Relaxed structures: amorphous Ti62B20W18

A learned potential made each cell by melting and quenching, and DFT then relaxed it at 0 K.

A cell of the glass, with its volume free (20 B, 62 Ti and 18 W atoms), relaxed in r2SCAN:
100
Lattice="11.3513 0 0 0 11.3513 0 0 0 11.3513" pbc="T T T"
Ti 10.227 8.442 0.06
B 6.125 11.14 0.712
B 4.184 5.3 0.864
Ti 1.643 10.327 0.901
Ti 8.249 1.24 1.016
Ti 4.658 7.528 1.042
B 6.15 9.358 1.091
W 10.418 11.204 1.092
Ti 1.459 4.252 1.244
Ti 1.59 7.704 1.191
Ti 7.841 7.835 1.628
Ti 6.366 5.293 1.663
B 0.922 0.881 1.756
B 2.968 6.136 1.75
B 9.197 9.516 1.753
Ti 5.653 2.192 1.879
Ti 4.176 10.24 1.998
Ti 10.058 5.636 2.241
W 11.049 2.569 2.293
W 8.213 3.437 2.378
Ti 2.934 1.541 2.464
Ti 7.402 10.565 2.609
Ti 3.87 4.565 2.934
Ti 10.94 8.698 2.915
B 1.916 9.127 3.053
B 7.351 1.372 3.251
B 6.11 4.062 3.434
Ti 1.272 6.099 3.422
Ti 9.525 0.888 3.559
W 3.488 7.549 3.592
W 0.949 11.113 3.625
Ti 5.76 8.74 3.75
Ti 8.081 5.753 3.924
W 5.343 0.487 4.02
Ti 1.53 3.411 4.115
Ti 8.671 8.526 4.065
B 10.354 6.606 4.274
Ti 9.971 3.801 4.492
W 3.326 10.225 4.575
W 4.597 2.904 4.764
Ti 7.307 2.894 4.977
Ti 5.661 5.918 4.998
Ti 11.348 1.591 5.439
Ti 1.425 8.416 5.373
Ti 7.544 11.238 5.54
Ti 3.152 5.084 5.58
Ti 10.297 10.369 5.626
Ti 2.628 1.339 5.677
B 9.111 1.688 5.758
B 5.343 10.132 5.821
Ti 0.101 5.323 5.907
B 1.303 10.77 5.901
W 4.296 8.026 6.203
Ti 7.167 8.423 6.169
Ti 10.005 7.669 6.268
Ti 8.494 5.345 6.537
Ti 5.171 1.037 6.812
B 3.794 2.934 7.027
W 5.787 4.123 7.027
B 9.632 0.784 7.118
Ti 1.382 3.368 7.129
B 4.448 6.083 7.167
W 3.236 10.393 7.194
W 10.11 3.032 7.504
W 1.955 6.385 7.531
Ti 7.667 1.932 7.63
B 2.437 8.472 7.642
Ti 0.48 0.493 7.822
Ti 0.287 9.179 7.757
Ti 6.529 6.598 7.978
Ti 5.983 9.893 8.095
Ti 8.826 10.357 8.243
W 3.565 4.569 8.542
Ti 10.617 5.762 8.469
Ti 2.747 1.725 8.776
Ti 8.114 4.358 8.938
B 4.476 0.189 8.985
Ti 4.116 7.719 9.019
Ti 9.033 7.71 8.984
Ti 5.256 2.578 9.138
B 0.097 2.295 9.173
W 9.37 1.195 9.645
Ti 2.359 10.314 9.6
Ti 1.159 4.177 9.736
Ti 1.116 7.773 9.755
W 6.636 0.595 9.952
Ti 11.028 10.584 10.022
Ti 5.526 5.296 10.338
Ti 6.662 7.975 10.305
Ti 2.788 6.037 10.727
Ti 4.819 9.846 10.676
W 1.142 1.509 11.04
Ti 10.12 3.372 11.05
B 3.011 8.469 10.95
Ti 7.25 3.134 11.071
Ti 8.07 10.137 11.104
W 3.901 0.825 11.16
Ti 3.581 3.304 11.244
Ti 8.319 5.749 11.209
Ti 11.1 5.975 11.26

A cell of the glass, with its volume free (20 B, 62 Ti and 18 W atoms), relaxed in r2SCAN:
100
Lattice="11.3388 0 0 0 11.3388 0 0 0 11.3388" pbc="T T T"
Ti 1.599 7.417 0.047
B 2.503 9.487 0.236
Ti 7.701 1.999 0.296
B 8.758 7.445 0.29
Ti 5.774 10.944 0.33
Ti 4.637 8.482 0.544
Ti 10.618 5.616 0.558
Ti 1.486 0.762 0.717
W 6.504 6.307 0.786
B 10.379 7.983 0.938
Ti 5.515 3.609 1.22
B 1.808 2.875 1.305
B 3.369 10.477 1.35
Ti 1.537 5.044 1.546
Ti 7.381 9.112 1.64
Ti 3.891 1.494 1.691
Ti 4.099 5.989 1.74
Ti 0.814 9.778 1.704
W 10.835 2.903 1.898
B 3.271 3.705 1.952
Ti 8.409 3.983 1.956
Ti 8.836 0.222 2.138
Ti 8.814 6.628 2.398
W 0.405 7.268 2.595
Ti 2.936 8.436 2.746
W 5.149 10.308 2.805
Ti 6.469 1.432 2.873
W 9.923 9.233 2.98
Ti 6.046 7.742 3.246
Ti 0.124 0.698 3.3
Ti 6.369 5.129 3.296
Ti 1.89 2.771 3.525
W 2.711 11.231 3.476
W 10.891 4.996 3.703
Ti 4.486 3.305 3.839
Ti 9.09 2.151 4.041
Ti 2.81 5.462 4.035
B 8.429 8.094 4.063
B 10.055 7.226 4.277
B 9.81 10.991 4.338
Ti 7.603 10.371 4.41
B 11.226 2.762 4.556
Ti 1.024 9.839 4.77
Ti 8.469 5.574 4.941
Ti 4.566 1.101 5.141
Ti 6.831 3.086 5.14
Ti 4.176 7.508 5.133
Ti 1.135 7.155 5.18
W 5.003 9.894 5.509
W 1.17 4.341 5.806
Ti 7.044 8.012 5.835
Ti 9.849 9.169 5.801
B 2.854 10.929 5.802
Ti 1.598 1.546 5.89
Ti 5.605 5.353 5.932
Ti 9.897 0.881 6.271
W 3.543 3.437 6.426
W 9.97 3.645 6.392
Ti 10.476 6.458 6.73
Ti 7.054 0.402 6.79
B 0.525 8.652 6.785
B 8.118 2.492 6.871
W 2.804 8.926 6.886
Ti 3.267 6.069 7.19
Ti 4.059 0.351 7.591
Ti 5.849 2.723 7.658
W 7.59 4.66 7.681
Ti 1.199 10.855 7.674
Ti 5.409 7.437 7.876
B 10.69 8.846 8.028
Ti 8.191 9.455 7.983
Ti 8.244 6.991 8.12
W 11.32 2.146 8.193
B 5.297 5.096 8.264
Ti 1.791 4.42 8.491
Ti 1.111 7.236 8.575
Ti 5.565 10.028 8.639
Ti 2.6 2.019 8.711
B 4.077 3.94 8.84
Ti 10.062 11.057 8.829
Ti 8.844 2.614 9.068
Ti 10.485 4.981 9.088
B 6.475 6.052 9.397
Ti 3.336 8.611 9.457
Ti 7.536 0.178 9.648
B 0.824 0.759 9.764
W 10.105 7.735 9.882
Ti 6.119 3.969 10.07
Ti 4.035 5.996 10.127
Ti 0.687 9.717 10.11
Ti 5.168 1.645 10.193
Ti 3.2 11.195 10.244
Ti 6.974 8.206 10.257
B 1.291 5.238 10.558
W 8.339 5.348 10.594
W 0.554 3.118 10.683
W 3.199 3.526 10.998
Ti 10.257 1.086 11.147
B 9.679 3.532 11.206
Ti 9.267 9.847 11.332

A cell of the glass, with its volume free (20 B, 62 Ti and 18 W atoms), relaxed in r2SCAN:
100
Lattice="11.3796 0 0 0 11.3796 0 0 0 11.3796" pbc="T T T"
Ti 5.625 2.03 0.038
Ti 3.27 8.773 0.045
Ti 10.474 2.409 0.343
Ti 0.771 6.631 0.29
Ti 8.404 9.445 0.323
W 8.056 3.753 0.369
Ti 5.727 4.984 0.35
W 5.919 7.88 0.65
Ti 11.178 9.354 0.72
Ti 1.043 0.476 0.779
Ti 3.256 5.967 0.783
Ti 9.473 7.094 1.097
W 1.284 3.907 1.255
Ti 3.733 0.292 1.392
B 7.459 1.81 1.525
W 6.589 11.072 1.637
W 9.502 0.319 1.811
B 4.75 9.518 1.81
B 6.484 3.398 1.889
B 2.187 1.999 2.249
Ti 3.999 3.542 2.167
Ti 2.239 9.329 2.343
Ti 7.379 5.976 2.418
B 11.235 7.626 2.379
Ti 10.73 5.086 2.638
B 0.078 10.764 2.696
Ti 4.615 7.269 2.853
Ti 9.498 9.337 2.888
W 11.265 1.899 2.984
Ti 8.656 3.085 2.955
W 1.721 6.605 2.963
W 5.795 1.766 3.118
Ti 6.799 8.871 3.083
B 3.592 1.502 3.207
Ti 1.866 0.278 3.91
Ti 7.93 0.343 3.891
W 1.548 3.689 3.934
Ti 4.64 10.85 3.928
W 9.651 7.059 4.104
Ti 5.88 4.385 4.182
B 10.641 3.482 4.378
Ti 0.41 8.875 4.374
Ti 3.534 5.287 4.505
B 7.228 2.537 4.648
Ti 3.22 8.643 4.841
Ti 10.526 11.263 4.799
Ti 8.295 4.85 5.021
Ti 6.623 7.044 4.964
Ti 3.709 2.329 5.254
Ti 8.489 9.243 5.482
W 9.222 2.313 5.611
Ti 1.559 6.547 5.663
W 6.345 0.649 5.946
Ti 0.711 2.089 5.89
Ti 10.712 5.115 5.893
B 8.714 0.127 6.162
B 8.712 6.86 6.17
Ti 5.686 9.41 6.245
B 4.607 4.263 6.316
W 6.482 3.111 6.666
Ti 3.646 11.217 6.701
Ti 0.954 10.887 6.844
Ti 10.767 7.9 6.894
B 10.343 0.901 6.96
Ti 4.246 6.562 6.956
Ti 2.416 4.249 7.099
B 8.515 3.761 7.211
W 6.832 5.695 7.168
W 2.434 8.668 7.226
B 7.587 10.64 7.204
Ti 9.881 10.183 7.741
Ti 7.578 8.12 7.916
Ti 8.357 1.468 8.038
W 4.188 2.449 7.997
Ti 10.637 3.234 8.04
B 5.028 4.545 7.994
Ti 9.243 5.738 8.188
Ti 0.509 5.94 8.247
W 1.798 1.711 8.415
Ti 5.805 0.506 8.57
Ti 4.664 9.078 8.904
Ti 0.882 9.448 9.225
Ti 10.812 0.802 9.313
Ti 7.014 3.763 9.281
Ti 2.578 7.058 9.357
W 7.868 10.267 9.362
Ti 5.364 6.495 9.475
Ti 3.119 11.248 9.702
B 9.193 2.855 9.863
Ti 3.65 4.418 9.851
Ti 10.108 7.818 9.875
Ti 1.004 3.91 10.022
B 6.727 8.5 10.108
B 10.148 10.066 10.083
Ti 7.729 6.472 10.433
Ti 8.069 1.044 10.793
Ti 10.154 4.99 10.776
Ti 5.541 10.433 10.905
Ti 2.891 2.293 11.164
B 10.106 11.308 11.237

A cell of the glass, with its volume free (20 B, 62 Ti and 18 W atoms), relaxed in r2SCAN:
100
Lattice="11.3499 0 0 0 11.3499 0 0 0 11.3499" pbc="T T T"
Ti 10.511 5.611 0.148
Ti 5.629 9.846 0.087
Ti 6.332 6.866 0.212
Ti 2.793 4.022 0.269
Ti 5.573 4.08 0.421
W 2.936 10.483 0.427
Ti 6.857 1.171 0.664
Ti 8.495 8.477 0.68
Ti 9.186 3.11 0.877
Ti 0.174 8.696 0.894
B 10.957 1.456 1.054
Ti 2.368 1.696 1.224
B 4.663 0.366 1.408
Ti 4.05 6.049 1.524
Ti 9.428 11.018 1.616
Ti 1.4 6.256 1.688
Ti 7.495 5.11 2.112
B 4.579 10.098 2.143
Ti 0.437 3.644 2.156
B 7.951 7.286 2.409
Ti 2.818 8.678 2.391
Ti 0.908 11.091 2.367
Ti 4.9 2.477 2.731
Ti 10.138 6.544 2.805
Ti 5.896 8.145 2.755
Ti 6.517 10.962 2.773
Ti 7.588 2.264 3.042
W 3.406 0.212 3.344
W 2.796 4.075 3.314
Ti 10.476 1.584 3.474
B 1.544 1.864 3.548
W 8.973 8.984 3.464
Ti 9.475 4.009 3.601
B 10.457 10.696 3.748
Ti 5.229 5.432 3.797
Ti 0.385 8.669 3.805
W 0.968 5.869 4.336
B 2.282 9.839 4.347
Ti 7.757 6.531 4.491
W 4.727 9.583 4.566
Ti 8.294 0.19 4.748
Ti 3.129 7.472 4.825
B 4.743 3.522 4.965
W 0.891 0.269 5.12
Ti 7.17 3.846 5.129
Ti 5.487 1.124 5.229
W 3.035 2.111 5.312
Ti 0.708 3.174 5.414
W 10.096 7.459 5.575
Ti 7.579 9.16 5.717
Ti 3.084 4.959 5.842
Ti 10.09 4.892 5.886
Ti 10.262 10.094 5.907
Ti 5.557 7.497 6.034
W 9.121 2.274 6.1
Ti 3.152 10.82 6.256
Ti 1.445 8.739 6.647
B 4.471 3.107 6.687
Ti 5.59 5.032 6.78
B 1.725 1.382 7.046
B 3.97 8.783 7.03
W 7.913 6.761 7.149
Ti 0.901 6.228 7.185
Ti 5.667 10.417 7.293
Ti 6.523 2.288 7.551
Ti 8.594 11.225 7.583
B 9.993 6.203 7.725
W 2.154 3.562 7.795
Ti 8.438 4.209 7.82
W 4.041 1.264 7.873
Ti 10.922 1.694 8.013
Ti 10.237 8.43 8.009
Ti 3.444 6.753 8.173
Ti 0.861 10.787 8.222
B 8.57 1.868 8.535
Ti 10.984 4.404 8.667
Ti 5.409 7.838 8.96
Ti 7.551 8.991 9.039
Ti 4.365 3.858 9.078
Ti 3.522 9.982 9.071
B 11.03 6.596 9.171
Ti 6.458 5.341 9.286
Ti 6.875 0.278 9.461
Ti 2.09 1.65 9.546
B 9.559 2.92 9.576
W 1.199 8.417 9.577
Ti 8.725 6.642 9.693
Ti 1.744 5.761 9.975
W 7.289 2.897 10.084
B 9.043 4.415 10.146
Ti 9.904 9.863 10.109
B 10.584 7.688 10.416
W 9.437 0.974 10.54
B 4.355 5.831 10.458
Ti 4.639 1.332 10.576
Ti 0.229 3.013 10.843
W 3.374 7.876 11.012
W 0.587 11.31 10.951
B 7.795 4.933 11.176
B 7.926 10.593 11.179

A cell of the glass, with its volume free (20 B, 62 Ti and 18 W atoms), relaxed in r2SCAN:
100
Lattice="11.3783 0 0 0 11.3783 0 0 0 11.3783" pbc="T T T"
Ti 4.089 4.1 0.002
Ti 3.601 11.187 0.036
B 5.124 9.64 0.135
Ti 7.066 2.827 0.184
Ti 5.059 6.912 0.217
B 11.246 9.54 0.197
W 6.61 0.096 0.292
Ti 7.047 8.832 0.616
Ti 7.841 6.219 0.765
B 10.51 10.818 1.144
Ti 2.179 2.081 1.218
W 1.542 4.826 1.403
Ti 9.668 8.55 1.541
Ti 1.11 7.776 1.696
W 3.744 8.814 1.742
Ti 1.425 10.511 1.746
Ti 4.827 1.639 1.754
Ti 10.501 5.904 1.756
Ti 5.783 4.504 1.88
Ti 9.748 3.298 1.963
Ti 8.585 11.246 2.198
Ti 5.854 10.533 2.42
B 3.555 10.936 2.518
Ti 11.157 1.172 2.629
Ti 3.437 6.063 2.737
Ti 7.209 2.15 2.917
W 8.06 4.777 3.109
B 8.777 6.883 3.125
Ti 6.174 7.246 3.075
W 3.673 3.438 3.165
B 0.88 6.049 3.252
Ti 10.737 10.053 3.65
Ti 1.162 3.697 3.764
Ti 2.422 1.026 3.858
W 8.139 8.964 3.858
B 3.932 7.925 4.064
Ti 2.203 9.442 4.059
W 10.789 7.595 4.168
Ti 4.868 9.977 4.424
Ti 9.34 2.504 4.535
Ti 5.964 4.528 4.633
Ti 10.365 5.139 4.608
Ti 5.002 1.566 4.773
Ti 7.334 11.34 4.905
W 2.102 6.825 5.003
B 8.186 4.362 5.313
Ti 8.133 6.676 5.587
W 5.011 6.865 5.728
B 3.389 11.26 5.735
Ti 9.895 0.249 5.785
Ti 3.606 4.609 5.933
Ti 1.155 11.214 5.996
W 0.132 2.405 6.071
Ti 9.578 9.076 6.2
W 7.294 2.315 6.254
Ti 0.894 8.661 6.44
Ti 6.699 9.071 6.382
Ti 2.862 1.99 6.601
Ti 1.069 4.763 6.565
Ti 3.701 9.007 6.592
W 5.369 0.083 6.885
B 9.371 2.058 7.034
W 9.558 4.282 7.033
W 6.822 4.929 7.082
Ti 10.763 6.733 7.369
B 1.159 1.138 7.837
Ti 5.237 3.015 7.752
B 4.744 5.415 7.926
Ti 2.703 6.754 7.868
Ti 8.432 0.057 7.952
B 1.209 2.88 7.962
B 6.594 1.228 8.306
W 5.915 7.277 8.343
B 2.153 8.943 8.371
Ti 2.896 11.047 8.391
Ti 11.336 10.433 8.574
Ti 3.004 4.245 8.723
Ti 8.444 8.592 8.655
W 10.671 1.803 8.772
Ti 8.052 2.906 8.877
Ti 8.574 6.019 8.957
Ti 0.167 4.561 9.145
Ti 6.18 10.291 9.227
B 4.236 6.128 9.524
Ti 2.236 1.958 9.739
Ti 4.092 8.658 9.653
B 7.376 0.948 9.851
W 6.264 4.947 9.927
Ti 5.043 1.611 9.97
B 7.1 7.262 10.236
Ti 10.841 7.403 10.564
Ti 1.792 9.218 10.592
Ti 9.172 10.237 10.626
Ti 2.273 6.338 10.734
B 1.997 4.01 10.759
Ti 9.272 4.307 10.82
B 8.656 7.889 10.772
W 0.546 0.334 10.97
Ti 9.304 1.403 11.292
Ti 0.095 3.042 11.347

A cell of the glass, with its volume free (20 B, 62 Ti and 18 W atoms), relaxed in r2SCAN:
100
Lattice="11.3552 0 0 0 11.3552 0 0 0 11.3552" pbc="T T T"
W 8.47 4.644 0.287
W 8.434 10.217 0.292
Ti 3.563 1.193 0.38
Ti 9.402 1.999 0.402
Ti 0.243 4.117 0.426
W 0.738 1.44 0.462
Ti 6.554 2.348 0.492
W 2.997 5.016 0.64
B 4.718 6.573 0.666
Ti 7.1 7.242 0.673
Ti 0.132 9.343 0.771
B 4.641 3.455 0.856
W 3.012 10.234 1.296
Ti 10.265 6.57 1.429
Ti 2.845 7.639 1.663
Ti 5.936 9.761 1.882
B 5.118 7.517 2.036
Ti 10.284 0.044 2.157
B 10.117 4.349 2.179
Ti 5.687 5.099 2.17
Ti 2.602 3.126 2.281
B 0.693 7.558 2.344
Ti 7.594 0.446 2.446
Ti 8.653 8.936 2.501
Ti 8.261 3.019 2.662
W 8.309 5.703 2.713
Ti 1.786 0.564 2.846
W 0.988 5.355 2.75
Ti 5.363 2.426 2.951
Ti 11.179 2.491 2.973
W 4.432 0.068 3.394
Ti 0.972 9.432 3.542
B 1.719 7.293 3.736
Ti 6.539 7.48 3.715
Ti 3.995 8.932 3.843
Ti 3.661 6.141 4.122
Ti 10.482 7.345 4.121
W 9.682 10.254 4.424
Ti 7.129 4.103 4.636
Ti 10.145 4.49 4.55
Ti 6.726 10.279 4.598
B 8.472 6.222 4.776
B 2.499 10.67 4.82
Ti 1.543 3.603 4.908
Ti 8.936 1.431 4.973
Ti 0.289 0.355 5.122
Ti 4.536 3.807 5.195
Ti 3.078 1.481 5.346
Ti 6.155 1.446 5.517
B 10.92 2.508 5.614
Ti 8.23 8.321 5.708
Ti 0.972 6.162 5.816
Ti 2.321 8.565 5.886
Ti 6.49 6.129 6.094
W 4.267 10.654 6.147
W 5.366 8.334 6.284
B 1.072 2.006 6.603
Ti 10.953 8.683 6.588
W 9.465 6.109 6.68
Ti 8.897 10.529 6.946
Ti 8.577 3.413 7.016
B 7.948 1.212 7.224
W 0.099 3.996 7.218
Ti 3.52 6.36 7.175
Ti 1.59 10.949 7.292
Ti 3.093 3.499 7.383
Ti 10.443 1.276 7.587
B 7.524 7.455 7.629
Ti 6.385 10.646 7.65
Ti 5.851 4.386 7.729
Ti 5.829 1.857 8.144
B 9.178 8.007 8.051
Ti 3.707 0.628 8.64
Ti 11.02 6.529 8.642
Ti 3.824 9.225 8.581
Ti 1.382 8.395 8.694
Ti 5.602 7.003 8.817
B 4.123 5.103 8.953
Ti 1.402 2.123 9.114
Ti 8.206 5.904 9.187
Ti 10.357 9.859 9.202
Ti 8.44 0.545 9.45
Ti 10.235 3.557 9.438
Ti 1.758 4.832 9.371
Ti 7.504 8.993 9.407
Ti 7.559 3.159 9.587
B 10.794 1.052 9.877
W 4.156 3.061 9.943
Ti 1.415 10.878 10.102
W 3.326 6.87 10.156
B 3.618 10.478 10.509
Ti 5.801 11.276 10.475
B 10.235 5.666 10.6
W 5.74 5.034 10.726
W 9.452 7.863 10.68
B 2.566 8.928 10.786
B 2.175 3.093 11.126
B 10.398 11.303 11.121
W 4.906 8.683 11.158
Ti 0.916 6.89 11.261
